Relaxed crystal structures

ThPt (Cmcm), relaxed in r2SCAN:
{"group": "Cmcm", "cell": {"a": 3.934, "b": 11.284, "c": 4.446}, "sites": [["Th", "4c", 0, 0.136, 0.25], ["Pt", "4c", 0, 0.4037, 0.25]]}

ThAs (Fm-3m), relaxed in r2SCAN:
{"group": "Fm-3m", "cell": {"a": 6.012}, "sites": [["Th", "4a", 0, 0, 0], ["As", "4b", 0.5, 0.5, 0.5]]}

ThPo (Pm-3m), relaxed in r2SCAN:
{"group": "Pm-3m", "cell": {"a": 3.952}, "sites": [["Th", "1a", 0, 0, 0], ["Po", "1b", 0.5, 0.5, 0.5]]}

ThGe (Fm-3m), relaxed in r2SCAN:
{"group": "Fm-3m", "cell": {"a": 6.093}, "sites": [["Th", "4a", 0, 0, 0], ["Ge", "4b", 0.5, 0.5, 0.5]]}

ThSn (Fm-3m), relaxed in r2SCAN:
{"group": "Fm-3m", "cell": {"a": 6.423}, "sites": [["Th", "4a", 0, 0, 0], ["Sn", "4b", 0.5, 0.5, 0.5]]}

ThSi (Fm-3m), relaxed in r2SCAN:
{"group": "Fm-3m", "cell": {"a": 6.052}, "sites": [["Th", "4a", 0, 0, 0], ["Si", "4b", 0.5, 0.5, 0.5]]}

ThTe (P-6m2), relaxed in r2SCAN:
{"group": "P-6m2", "cell": {"a": 4.095, "c": 4.4}, "sites": [["Th", "1a", 0, 0, 0], ["Te", "1d", "1/3", "2/3", 0.5]]}

ThRu (Pm-3m), relaxed in r2SCAN:
{"group": "Pm-3m", "cell": {"a": 3.55}, "sites": [["Th", "1a", 0, 0, 0], ["Ru", "1b", 0.5, 0.5, 0.5]]}

ThTe (I41md), relaxed in r2SCAN:
{"group": "I4_1md", "cell": {"a": 4.224, "c": 14.441}, "sites": [["Th", "4a", 0, 0, 0], ["Te", "4a", 0, 0, 0.4177]]}
